Relaxed structures from a DFT study of one added water molecule (whole or as two hydroxyls) in amorphous In-Zn oxide (In:Zn = 5:1)

They can include metastable forms and reference structures, such as a clean host or a free molecule. Learned potentials proposed many of the starting structures, and made any amorphous part.

A periodic cell (H2In60O103Zn12), relaxed in r2SCAN:
177
Lattice="13.2983 0 0 0 13.2983 0 0 0 13.2983" pbc="T T T"
In 2.834 0.753 0.065
O 5.939 11.176 0.055
In 12.521 5.329 0.31
In 0.691 11.689 0.327
O 11.055 6.899 0.395
In 4.3 7.476 0.419
In 7.966 10.434 0.363
Zn 6.289 13.083 0.366
O 0.722 0.638 0.523
In 6.847 5.398 0.505
O 8.563 8.361 0.532
O 0.455 3.665 0.565
O 3.239 2.665 0.824
In 11.017 9.019 0.774
O 0.728 6.724 0.856
O 13.073 9.786 0.937
O 2.84 12.074 0.898
In 10.112 13.06 0.896
O 2.999 8.929 1.074
O 10.092 10.925 1.168
O 3.394 5.527 1.385
Zn 10.074 3.911 1.64
O 11.503 1.242 1.708
O 5.984 7.099 1.673
O 6.096 0.905 1.919
In 5.066 2.647 1.935
O 8.707 5.535 1.878
In 1.858 3.737 2.11
O 6.043 4.469 2.282
O 11.655 4.897 2.348
O 0.587 11.881 2.432
Zn 10.523 6.495 2.5
In 7.86 7.909 2.495
O 7.67 10.09 2.53
O 8.921 2.737 2.62
In 0.06 0.57 2.657
In 1.316 7.147 2.747
O 10.129 8.426 2.833
O 9.271 13.012 2.842
Zn 4.732 5.955 2.873
Zn 2.651 11.753 2.943
Zn 13.25 10.12 3.028
In 7.55 1.011 3.317
O 0.86 2.33 3.322
In 9.63 10.792 3.258
O 3.601 3.116 3.462
In 7.743 4.409 3.5
O 13.052 8.215 3.469
In 10.486 1.5 3.621
O 1.102 5.182 3.556
O 3.122 7.3 3.707
O 4.429 11.073 3.809
O 2.862 0.005 4.067
O 1.804 10.192 4.125
O 11.995 0.145 4.15
O 7.667 6.719 4.213
O 11.535 10.456 4.17
In 6.513 10.657 4.23
O 6.5 2.65 4.341
In 12.384 4.667 4.349
O 5.731 8.764 4.535
O 6.664 12.786 4.541
O 10.907 6.215 4.641
In 3.666 9.187 4.57
In 2.25 1.821 4.817
O 11.306 2.979 4.833
O 4.774 5.513 4.825
In 11.443 8.329 4.783
O 8.835 1.374 4.997
In 2.602 5.505 5.021
H 1.498 10.579 4.973
O 8.569 10.909 5.104
In 4.618 12.863 5.134
In 4.784 3.419 5.235
Zn 6.052 7.046 5.318
O 8.1 4.491 5.508
In 11.945 12.009 5.571
In 9.094 6.244 5.788
O 4.175 1.439 6.027
O 2.651 3.648 6.027
In 8.415 12.91 5.981
O 9.744 8.276 6.07
O 0.725 1.348 6.237
In 7.613 2.65 6.318
O 13.238 4.779 6.277
O 2.047 6.679 6.527
O 0.444 11.434 6.493
O 10.624 0.117 6.595
O 3.369 9.142 6.633
In 11.112 2.161 6.701
O 5.315 11.591 6.661
O 12.461 8.184 6.777
Zn 9.155 10.042 6.844
O 11.062 10.779 7.14
O 5.647 3.582 7.22
O 5.775 7.159 7.247
O 7.175 0.864 7.331
In 0.927 3.199 7.336
O 9.345 2.947 7.442
In 0.196 6.47 7.487
In 1.06 13.154 7.622
O 8.521 11.765 7.749
In 3.469 7.369 7.808
O 9.008 6.212 7.916
In 12.883 9.984 7.857
In 10.502 7.718 8.034
In 4.12 10.468 7.99
In 4.372 2.035 8.06
O 12.308 2.715 8.244
In 6.586 12.345 8.311
In 5.942 5.354 8.376
In 10.486 12.384 8.442
O 2.25 1.8 8.509
Zn 6.945 8.43 8.495
O 2.649 12.037 8.521
O 8.793 9.032 8.578
H 3.737 12.828 8.576
O 4.672 0.037 8.715
O 11.885 6.203 8.892
O 12.684 12.863 8.883
O 6.057 10.243 8.963
O 1.443 7.155 9.084
O 0.955 4.222 9.251
O 4.092 5.896 9.253
In 8.99 2.596 9.367
O 3.773 8.818 9.395
O 11.543 9.029 9.385
O 0.762 10.328 9.548
O 7.276 4.132 9.57
O 10.046 0.827 9.676
In 12.142 4.158 9.785
O 6.721 6.944 9.806
In 8.59 5.808 9.98
O 4.875 2.334 10.117
O 10.097 4.159 10.282
In 1.678 2.422 10.437
In 1.916 8.773 10.354
O 10.247 11.67 10.418
In 9.604 9.613 10.476
O 6.821 12.727 10.451
In 1.678 5.694 10.61
In 1.919 11.869 10.571
In 12.014 0.281 10.715
In 4.82 7.304 10.736
In 4.76 0.296 10.818
In 11.862 7.32 10.827
O 9.75 7.293 10.855
O 12.948 2.192 11.109
Zn 12.514 10.25 11.081
In 6.05 10.602 11.068
O 4.106 11.566 11.089
O 2.448 0.574 11.236
In 6.408 3.106 11.225
In 8.815 13.163 11.222
O 8.255 2.132 11.366
O 2.564 4.009 11.445
O 12.875 5.509 11.429
O 0.164 8.422 11.479
O 7.969 10.151 11.593
O 13.255 12.028 11.649
O 2.721 7.222 11.735
O 11.038 9.377 12.021
Zn 9.458 3.618 12.095
O 5.017 8.911 12.131
O 1.98 10.304 12.153
O 8.276 5.249 12.252
O 10.85 0.596 12.428
O 5.186 6.028 12.433
O 4.876 0.771 12.791
Zn 9.296 6.908 12.776
In 3.843 4.403 12.938
O 5.818 3.548 13.128
In 3.899 10.567 13.139
In 12.45 2.11 13.242
O 10.954 3.687 13.229
O 8.243 12.718 13.217
In 1.21 8.498 13.253

A periodic cell (H2In60O103Zn12), relaxed in HSE06:
177
Lattice="13.2983 0 0 0 13.2983 0 0 0 13.2983" pbc="T T T"
In 2.82 0.748 0.053
O 5.945 11.16 0.059
In 12.525 5.33 0.315
In 0.705 11.681 0.328
O 11.064 6.906 0.407
In 4.335 7.489 0.429
In 7.966 10.413 0.354
Zn 6.293 13.072 0.37
O 0.72 0.63 0.524
In 6.843 5.39 0.502
O 8.548 8.351 0.538
O 0.442 3.664 0.591
O 3.232 2.665 0.801
In 11.032 9.026 0.768
O 0.722 6.735 0.866
O 13.088 9.78 0.925
O 2.836 12.068 0.882
In 10.102 13.049 0.892
O 3.024 8.93 1.033
O 10.084 10.916 1.172
O 3.409 5.525 1.375
O 11.5 1.224 1.708
Zn 10.095 3.913 1.663
O 5.998 7.072 1.675
O 6.144 0.943 1.897
In 5.06 2.638 1.889
O 8.71 5.528 1.895
In 1.858 3.699 2.12
O 6.075 4.428 2.262
O 11.668 4.909 2.367
O 0.593 11.879 2.422
Zn 10.53 6.502 2.496
In 7.875 7.89 2.494
O 7.672 10.068 2.525
In 0.041 0.551 2.649
O 8.944 2.729 2.638
Zn 4.739 5.896 2.85
In 1.28 7.118 2.763
O 10.133 8.429 2.826
O 9.264 13.008 2.829
Zn 13.252 10.123 3.035
Zn 2.66 11.763 2.953
In 7.553 1.016 3.325
O 0.906 2.266 3.31
In 9.62 10.787 3.254
O 3.627 3.085 3.436
In 7.758 4.39 3.498
O 13.051 8.22 3.487
In 10.488 1.483 3.627
O 1.104 5.153 3.559
O 3.069 7.312 3.725
O 4.426 11.063 3.822
O 1.801 10.204 4.139
O 2.885 13.286 4.107
O 11.992 0.131 4.15
O 7.67 6.728 4.224
O 11.516 10.46 4.177
In 6.5 10.646 4.188
O 6.517 2.656 4.371
In 12.368 4.674 4.373
O 5.709 8.773 4.541
O 6.65 12.77 4.515
In 3.651 9.186 4.581
O 10.916 6.226 4.657
In 2.263 1.799 4.829
O 11.337 2.955 4.836
O 4.759 5.498 4.794
In 11.441 8.336 4.785
O 8.838 1.348 4.995
In 2.598 5.511 5.02
H 1.493 10.59 4.98
O 8.55 10.91 5.09
In 4.777 3.408 5.222
In 4.631 12.862 5.157
Zn 6.035 7.05 5.306
O 8.179 4.467 5.483
In 11.924 12.008 5.578
In 9.096 6.252 5.782
O 4.186 1.448 6.035
O 2.641 3.643 5.987
In 8.382 12.899 5.969
O 9.758 8.278 6.074
O 0.769 1.343 6.273
In 7.608 2.647 6.31
O 13.257 4.799 6.279
O 0.411 11.437 6.506
O 10.63 0.124 6.602
O 2.077 6.65 6.556
O 3.385 9.141 6.641
In 11.088 2.163 6.702
O 5.282 11.616 6.697
O 12.47 8.201 6.781
Zn 9.155 10.054 6.842
O 5.64 3.596 7.216
O 5.773 7.143 7.241
O 11.052 10.797 7.157
O 7.13 0.844 7.275
In 0.934 3.207 7.337
O 9.316 2.898 7.459
In 0.207 6.494 7.475
In 1.041 13.134 7.633
O 8.509 11.785 7.739
In 3.485 7.377 7.813
O 9.033 6.219 7.907
In 12.863 9.993 7.868
In 10.501 7.73 8.028
In 4.1 10.476 8
In 4.378 2.046 8.064
O 12.291 2.76 8.214
In 6.576 12.354 8.313
In 5.934 5.359 8.38
In 10.47 12.405 8.442
O 2.275 1.861 8.527
Zn 6.934 8.443 8.509
O 2.628 12.042 8.538
O 8.791 9.036 8.579
H 3.755 12.855 8.587
O 4.661 0.051 8.733
O 11.894 6.223 8.879
O 12.671 12.883 8.896
O 6.037 10.255 8.969
O 1.43 7.146 9.089
O 0.934 4.221 9.261
O 4.107 5.915 9.253
In 9.018 2.613 9.393
O 3.751 8.823 9.392
O 11.529 9.025 9.384
O 0.751 10.322 9.548
O 7.286 4.162 9.568
O 10.045 0.832 9.695
In 12.136 4.199 9.746
O 6.713 6.95 9.805
In 8.586 5.834 9.964
O 4.926 2.321 10.111
O 10.106 4.183 10.276
In 1.898 8.764 10.343
In 1.668 2.429 10.444
O 10.21 11.673 10.399
O 6.824 12.731 10.445
In 9.601 9.62 10.473
In 1.65 5.695 10.615
In 1.925 11.863 10.577
In 12.021 0.274 10.733
In 4.806 7.308 10.739
In 4.765 0.304 10.831
In 11.864 7.328 10.81
O 9.76 7.286 10.853
O 12.962 2.163 11.128
Zn 12.525 10.243 11.1
In 6.053 10.607 11.067
O 4.117 11.576 11.096
O 2.447 0.576 11.233
In 6.428 3.131 11.21
In 8.814 13.165 11.216
O 8.262 2.158 11.36
O 2.557 4.021 11.439
O 12.858 5.519 11.428
O 0.157 8.418 11.488
O 7.96 10.128 11.591
O 2.7 7.22 11.713
O 13.268 12.022 11.658
O 11.025 9.386 12.021
Zn 9.473 3.656 12.095
O 5.017 8.914 12.115
O 1.986 10.298 12.134
O 8.27 5.261 12.265
O 10.861 0.573 12.437
O 5.173 6.045 12.438
O 4.857 0.744 12.806
Zn 9.306 6.919 12.774
In 3.829 4.422 12.928
O 5.795 3.567 13.09
In 3.901 10.569 13.118
O 10.962 3.682 13.244
In 1.23 8.487 13.245
O 8.253 12.706 13.197
In 12.452 2.105 13.25

A periodic cell (H2In60O103Zn12), relaxed in r2SCAN:
177
Lattice="13.2983 0 0 0 13.2983 0 0 0 13.2983" pbc="T T T"
O 5.949 11.237 0.045
In 12.526 5.332 0.279
In 0.764 11.733 0.305
Zn 6.316 13.156 0.258
O 11.052 6.892 0.376
In 7.944 10.451 0.388
O 0.797 0.65 0.541
In 6.846 5.432 0.49
In 4.307 7.537 0.484
O 0.487 3.689 0.568
O 8.606 8.381 0.573
In 10.948 9.014 0.74
O 3.275 2.697 0.832
O 2.962 12.18 0.825
O 0.63 6.798 0.913
O 13 9.854 0.912
In 10.142 13.065 0.883
O 2.953 8.963 1.106
O 10.079 10.931 1.183
O 3.363 5.598 1.438
Zn 10.107 3.898 1.625
O 11.562 1.222 1.699
O 5.997 7.141 1.709
O 6.11 0.957 1.835
O 8.725 5.554 1.887
In 5.092 2.702 1.979
In 1.869 3.745 2.132
O 6.052 4.531 2.284
O 11.674 4.886 2.341
Zn 10.528 6.475 2.472
In 7.872 7.908 2.532
O 0.795 11.822 2.455
In 0.136 0.539 2.647
O 8.949 2.717 2.574
O 7.654 10.076 2.582
In 1.397 7.162 2.729
O 10.217 8.406 2.842
Zn 2.821 11.845 2.815
O 9.297 13.025 2.83
Zn 4.752 5.998 2.912
Zn 13.049 10.23 2.878
In 7.567 1.025 3.253
O 0.864 2.332 3.325
In 9.598 10.825 3.261
O 3.603 3.146 3.468
In 7.773 4.402 3.468
In 10.528 1.485 3.615
O 1.126 5.217 3.561
O 0.024 8.414 3.671
O 3.136 7.375 3.78
O 4.328 11.01 3.793
O 2.921 0.04 4.01
O 12.029 0.072 4.076
O 11.517 10.476 4.149
O 6.49 2.679 4.293
In 12.413 4.657 4.343
O 7.665 6.707 4.251
In 6.501 10.642 4.348
O 6.668 12.783 4.423
H 1.018 9.304 4.521
O 10.976 6.233 4.639
O 5.748 8.75 4.612
In 3.699 9.203 4.74
O 1.657 10.074 4.669
In 2.269 1.829 4.808
O 11.359 2.952 4.837
O 4.763 5.53 4.841
In 11.483 8.335 4.778
O 8.84 1.384 4.954
In 2.584 5.54 5.08
O 8.583 10.917 5.122
In 4.653 12.858 5.11
In 4.785 3.444 5.253
O 8.315 4.408 5.421
Zn 6.059 7.022 5.383
H 1.303 10.618 5.457
In 11.953 12.024 5.579
In 9.127 6.232 5.776
In 8.41 12.925 5.936
O 4.189 1.429 5.964
O 2.669 3.657 6.022
O 9.772 8.264 6.069
O 0.744 1.339 6.212
O 0.035 4.811 6.245
In 7.617 2.663 6.289
O 0.436 11.428 6.508
O 5.451 11.485 6.49
O 10.638 0.144 6.56
O 2.097 6.786 6.553
In 11.08 2.193 6.723
O 12.496 8.209 6.754
O 3.457 9.274 6.787
Zn 9.171 10.039 6.855
O 11.066 10.799 7.132
O 7.121 0.85 7.217
O 5.677 3.548 7.217
In 0.952 3.192 7.326
O 5.722 7.088 7.303
O 9.303 2.91 7.486
In 0.218 6.501 7.473
In 1.093 13.185 7.645
O 8.573 11.796 7.722
O 8.968 6.173 7.914
In 3.505 7.478 7.871
In 12.849 9.979 7.892
In 4.457 1.806 7.996
In 10.455 7.67 8.043
In 4.124 10.744 8.083
O 12.32 2.755 8.224
In 6.669 12.33 8.302
In 10.507 12.425 8.43
O 2.268 1.76 8.473
In 5.84 5.272 8.486
Zn 6.884 8.404 8.498
O 8.736 9.018 8.549
O 2.441 11.921 8.577
O 4.76 13.102 8.606
O 11.891 6.18 8.855
O 12.667 12.911 8.866
O 6.058 10.249 8.96
O 1.407 7.187 9.099
O 0.995 4.211 9.241
O 4.007 5.928 9.334
In 8.932 2.617 9.42
O 11.477 8.98 9.353
O 3.757 8.877 9.5
O 0.602 10.304 9.647
O 10.046 0.855 9.675
O 7.197 4.077 9.69
In 12.159 4.164 9.795
O 6.67 6.928 9.838
O 4.818 2.254 10.016
In 8.528 5.782 10.006
O 10.089 4.16 10.293
In 1.744 2.434 10.396
In 1.865 8.791 10.369
In 9.572 9.604 10.439
O 10.239 11.657 10.388
O 6.876 12.695 10.462
In 4.688 0.18 10.649
In 1.766 5.692 10.558
In 1.843 11.871 10.568
In 12.026 0.342 10.697
O 9.741 7.276 10.821
In 11.866 7.311 10.791
In 4.786 7.358 10.789
O 12.998 2.218 11.108
Zn 12.456 10.293 11.139
In 6.079 10.615 11.063
O 4.09 11.502 11.091
O 2.456 0.57 11.223
In 8.848 13.155 11.222
In 6.288 2.832 11.319
O 8.247 2.103 11.426
O 12.898 5.515 11.408
O 2.607 4.008 11.457
O 0.12 8.436 11.519
O 7.962 10.084 11.624
O 13.228 12.086 11.672
O 2.683 7.251 11.776
O 10.985 9.394 12.003
Zn 9.441 3.634 12.112
O 5.035 8.935 12.21
O 1.937 10.361 12.214
O 8.301 5.285 12.279
O 10.867 0.614 12.419
O 5.164 6.092 12.491
O 5.011 0.909 12.558
Zn 9.3 6.935 12.752
In 3.834 4.475 12.977
O 5.802 3.601 13.148
In 3.914 10.58 13.115
In 12.496 2.115 13.244
O 10.979 3.681 13.211
O 8.273 12.714 13.218
In 2.943 0.83 13.286
In 1.181 8.524 13.265

A periodic cell (H2In60O103Zn12), relaxed in HSE06:
177
Lattice="13.2983 0 0 0 13.2983 0 0 0 13.2983" pbc="T T T"
O 5.957 11.196 0.061
In 12.531 5.333 0.289
In 0.771 11.708 0.312
Zn 6.308 13.122 0.284
O 11.06 6.892 0.379
In 7.951 10.432 0.372
O 0.778 0.626 0.544
In 6.84 5.403 0.477
In 4.333 7.525 0.475
O 0.466 3.683 0.596
O 8.609 8.374 0.576
In 10.951 9.015 0.733
O 3.259 2.684 0.811
O 2.934 12.14 0.832
O 0.64 6.798 0.926
O 13.013 9.836 0.908
In 10.125 13.056 0.881
O 2.983 8.945 1.063
O 10.07 10.925 1.187
O 3.39 5.563 1.416
Zn 10.123 3.902 1.648
O 11.552 1.204 1.699
O 6.011 7.093 1.693
O 6.156 0.975 1.837
In 5.074 2.666 1.925
O 8.726 5.54 1.899
In 1.872 3.719 2.135
O 6.091 4.457 2.249
O 11.684 4.903 2.362
Zn 10.529 6.482 2.464
In 7.878 7.89 2.515
O 0.775 11.823 2.458
In 0.111 0.524 2.641
O 8.97 2.715 2.604
O 7.659 10.053 2.571
In 1.344 7.151 2.762
O 10.232 8.409 2.831
Zn 2.818 11.856 2.83
O 9.286 13.022 2.82
Zn 4.767 5.902 2.866
Zn 13.026 10.233 2.878
In 7.566 1.028 3.277
O 0.912 2.275 3.306
In 9.583 10.83 3.258
O 3.633 3.114 3.444
In 7.784 4.38 3.472
In 10.525 1.473 3.619
O 1.129 5.196 3.565
O 0.004 8.427 3.688
O 3.072 7.394 3.803
O 4.324 11 3.811
O 2.944 0.023 4.053
O 12.025 0.078 4.09
O 7.677 6.728 4.245
O 11.49 10.49 4.154
O 6.512 2.68 4.336
In 6.485 10.641 4.286
In 12.398 4.67 4.366
O 6.646 12.77 4.42
H 1.009 9.323 4.544
O 5.731 8.771 4.615
O 10.979 6.247 4.659
In 3.688 9.203 4.749
O 1.645 10.082 4.699
In 2.278 1.811 4.817
O 11.375 2.942 4.83
O 4.757 5.515 4.796
In 11.471 8.348 4.778
O 8.846 1.359 4.957
In 2.594 5.55 5.069
O 8.555 10.925 5.108
In 4.78 3.429 5.246
In 4.656 12.864 5.15
O 8.297 4.43 5.427
Zn 6.047 7.029 5.35
H 1.288 10.628 5.473
In 11.937 12.029 5.586
In 9.129 6.247 5.768
In 8.381 12.917 5.937
O 4.188 1.44 5.992
O 2.656 3.659 5.981
O 9.782 8.277 6.069
O 0.779 1.344 6.245
In 7.616 2.665 6.288
O 0.033 4.83 6.255
O 0.41 11.445 6.523
O 5.408 11.526 6.547
O 10.648 0.15 6.573
O 2.124 6.743 6.582
In 11.082 2.19 6.71
O 12.503 8.232 6.762
O 3.465 9.265 6.79
Zn 9.164 10.058 6.853
O 11.058 10.817 7.147
O 7.115 0.848 7.192
O 5.657 3.561 7.216
In 0.96 3.207 7.326
O 5.732 7.092 7.278
O 9.303 2.887 7.473
In 0.229 6.526 7.464
O 8.551 11.817 7.722
In 1.081 13.184 7.665
O 9.015 6.194 7.897
In 3.519 7.478 7.871
In 12.837 10.001 7.901
In 4.44 1.832 8.027
In 10.471 7.702 8.03
In 4.109 10.735 8.09
O 12.309 2.793 8.196
In 6.645 12.356 8.312
In 5.849 5.3 8.447
In 10.49 12.441 8.433
O 2.272 1.804 8.496
Zn 6.883 8.434 8.509
O 8.747 9.029 8.554
O 2.448 11.938 8.584
O 4.767 13.162 8.663
O 11.906 6.211 8.848
O 12.66 12.919 8.882
O 6.039 10.267 8.972
O 1.404 7.171 9.105
O 0.974 4.209 9.252
O 4.042 5.941 9.315
In 8.997 2.633 9.411
O 11.476 8.99 9.359
O 3.746 8.868 9.493
O 7.239 4.132 9.628
O 0.622 10.295 9.635
O 10.055 0.857 9.691
In 12.156 4.206 9.751
O 6.675 6.941 9.821
O 4.869 2.273 10.047
In 8.543 5.823 9.969
O 10.108 4.19 10.276
In 1.714 2.432 10.413
In 1.862 8.777 10.36
In 9.576 9.619 10.442
O 10.205 11.668 10.376
O 6.884 12.695 10.472
In 1.724 5.692 10.573
In 1.868 11.865 10.575
In 4.712 0.211 10.697
In 12.033 0.316 10.721
O 9.756 7.274 10.825
In 11.869 7.32 10.78
In 4.785 7.351 10.78
O 12.997 2.181 11.132
In 6.082 10.623 11.066
O 4.104 11.514 11.103
O 2.443 0.571 11.223
In 6.357 2.972 11.232
Zn 12.486 10.274 11.151
In 8.844 13.168 11.218
O 8.26 2.147 11.381
O 12.88 5.522 11.409
O 2.58 4.016 11.451
O 0.124 8.425 11.523
O 7.953 10.057 11.619
O 13.247 12.066 11.68
O 2.668 7.239 11.755
O 10.983 9.403 12.004
Zn 9.468 3.668 12.096
O 5.033 8.922 12.19
O 1.944 10.345 12.198
O 8.287 5.286 12.275
O 10.867 0.588 12.427
O 5.154 6.082 12.478
O 4.93 0.81 12.644
Zn 9.307 6.931 12.749
In 3.828 4.456 12.951
O 5.789 3.592 13.082
In 3.916 10.57 13.101
O 10.981 3.677 13.229
O 8.275 12.704 13.201
In 2.9 0.798 13.291
In 12.49 2.11 13.252
In 1.204 8.504 13.257
